Relaxed point defects in CuGaTe2 (I-42d)

Each is one defect in a periodic cell, named by the atoms that it adds and removes. Nearby atoms may have rearranged, and its site needn't be the most stable one. Unless it was free, the lattice is the bulk crystal's, which may come from another functional.

One interstitial H atom (Cu12Ga12HTe24, charge +1), loosely relaxed in HSE06:
49
Lattice="2.9997 -8.9992 -5.9788 2.9997 8.9992 -5.9788 8.9992 -2.9997 5.9788" pbc="T T T"
Cu 6.015 -3.013 -8.97
Ga 9.098 -0.09 -8.882
Cu 5.952 3.05 -8.917
Te 4.499 -4.444 -7.479
Te 7.501 -1.579 -7.461
Te 4.51 1.519 -7.466
Ga 6.1 -5.939 -6.082
Cu 3.014 -2.984 -5.987
Cu 9.019 -3.016 -5.969
Ga 6.028 -0.008 -5.97
Ga 12 -0.009 -5.965
Cu 3.018 2.994 -5.985
Ga 5.964 6.003 -5.954
Te 4.577 -7.581 -4.558
Te 7.561 -4.505 -4.472
Te 13.543 -4.525 -4.472
Te 4.465 -1.504 -4.488
Te 10.459 -1.509 -4.477
Te 7.572 1.494 -4.489
Te 4.458 4.476 -4.473
H 4.505 -6.268 -3.358
Cu 9.03 -6.008 -2.998
Ga 6.029 -2.973 -3.004
Ga 12.004 -3.01 -3
Cu 3.012 0.002 -3.008
Cu 9.015 -0.002 -2.989
Ga 6.043 2.999 -2.999
Ga 12.001 3.012 -2.968
Te 10.486 -10.517 -1.525
Te 7.53 -7.437 -1.487
Te 4.523 -4.514 -1.479
Te 10.506 -4.546 -1.505
Te 1.518 -1.413 -1.471
Te 7.521 -1.449 -1.492
Te 4.534 1.432 -1.528
Te 10.519 1.441 -1.5
Te 7.52 4.544 -1.49
Cu 6.011 -6.002 0.001
Ga 9.013 -3.008 -0.009
Cu 6.021 -0.001 -0.003
Ga 9.013 2.979 -0.014
Cu 11.898 5.969 -0.043
Te 10.547 -7.47 1.48
Te 7.469 -4.509 1.492
Te 4.576 -1.517 1.477
Te 10.56 -1.508 1.477
Te 7.468 1.49 1.49
Cu 6.014 -3.019 2.983
Ga 9.027 -0.005 2.962

One interstitial H atom (Cu12Ga12HTe24, atomic moments summing to 0.6 μB), relaxed in HSE06:
49
Lattice="2.9997 -8.9992 -5.9788 2.9997 8.9992 -5.9788 8.9992 -2.9997 5.9788" pbc="T T T"
Cu 5.956 -3.05 -8.972
Ga 9.004 -0.093 -8.958
Te 4.599 1.601 -7.607
Te 4.464 -4.502 -7.471
Te 7.469 -1.607 -7.477
Cu 3.039 2.947 -6.051
Ga 5.959 -6.049 -5.975
Cu 8.966 -3.062 -5.974
Ga 5.979 -0.004 -6.03
Ga 11.952 -0.044 -6.025
Cu 9.003 2.952 -5.963
Ga 5.952 5.979 -5.956
Te 4.471 -7.674 -4.545
Te 7.502 -4.55 -4.483
Te 13.514 -4.547 -4.5
Te 4.426 -1.514 -4.53
Te 10.426 -1.538 -4.513
Te 7.522 1.466 -4.5
Te 4.416 4.456 -4.486
H 4.153 -4.971 -4.2
Cu 3.23 -5.841 -3.239
Cu 8.994 -6.026 -3.002
Ga 5.957 -3.027 -3.017
Ga 12.016 -2.985 -3.02
Cu 2.977 -0.026 -3.025
Cu 8.973 -0.041 -3.015
Ga 5.975 2.957 -3
Ga 11.936 2.971 -2.998
Cu 8.975 5.954 -2.996
Te 10.48 -10.581 -1.523
Te 7.47 -7.481 -1.525
Te 10.496 -4.537 -1.539
Te 1.489 -1.505 -1.535
Te 7.472 -1.481 -1.519
Te 4.467 1.419 -1.514
Te 10.463 1.407 -1.508
Te 7.473 4.506 -1.504
Te 4.509 -4.535 -1.427
Cu 11.951 5.907 -0.056
Cu 11.964 -6.009 -0.034
Ga 8.983 -3.02 -0.035
Cu 5.976 -0.032 -0.02
Ga 8.965 2.951 -0.012
Te 10.441 -7.483 1.431
Te 10.545 -1.521 1.443
Te 7.435 -4.511 1.478
Te 4.545 -1.546 1.484
Te 7.425 1.455 1.487
Ga 8.997 -0.042 2.958

One interstitial H atom (Cu12Ga12HTe24, charge -1), loosely relaxed in HSE06:
49
Lattice="2.9997 -8.9992 -5.9788 2.9997 8.9992 -5.9788 8.9992 -2.9997 5.9788" pbc="T T T"
Cu 6.04 -2.925 -8.945
Te 4.492 -4.419 -7.504
Te 7.586 -1.549 -7.451
Te 4.559 1.54 -7.499
Cu 9.142 -3.071 -6.077
Ga 6.008 -5.964 -6.025
Ga 6.056 0 -6.003
Cu 3.056 2.978 -6.037
Ga 5.972 6.003 -5.98
Te 4.475 -7.465 -4.513
Te 7.534 -4.424 -4.546
Te 13.618 -4.372 -4.464
Te 4.444 -1.453 -4.512
Te 10.456 -1.495 -4.525
Te 7.515 1.55 -4.489
Te 4.435 4.507 -4.489
Cu 8.974 0.001 -3.069
Ga 6.014 -8.981 -3.011
Cu 3.009 -5.963 -3.027
Cu 8.916 -5.916 -2.99
Ga 5.989 -2.961 -3.026
Ga 12.005 -2.955 -3.009
Cu 2.963 0.054 -3.036
Ga 6.068 3.138 -2.939
Cu 8.899 5.978 -2.943
Te 10.49 -10.532 -1.553
Te 10.573 1.39 -1.634
Te 4.486 1.511 -1.568
Te 7.493 -7.43 -1.491
Te 4.498 -4.512 -1.52
Te 10.491 -4.511 -1.532
Te 1.512 -1.438 -1.529
Te 7.495 -1.421 -1.522
Te 7.678 4.368 -1.384
Cu 5.949 0.022 -0.059
Ga 9.02 -8.998 -0.035
Cu 5.992 -5.97 0.002
Cu 12.011 -5.959 -0.034
Ga 8.99 -2.978 -0.028
Ga 9.568 2.439 0.549
Te 10.559 -7.463 1.446
Te 10.51 -1.45 1.447
Te 7.432 -4.449 1.486
Te 4.544 -1.487 1.466
Te 7.308 1.54 1.492
H 10.424 1.492 1.481
Ga 9.002 -5.969 2.938
Ga 8.943 0.085 2.917
Cu 9.03 -2.933 5.915
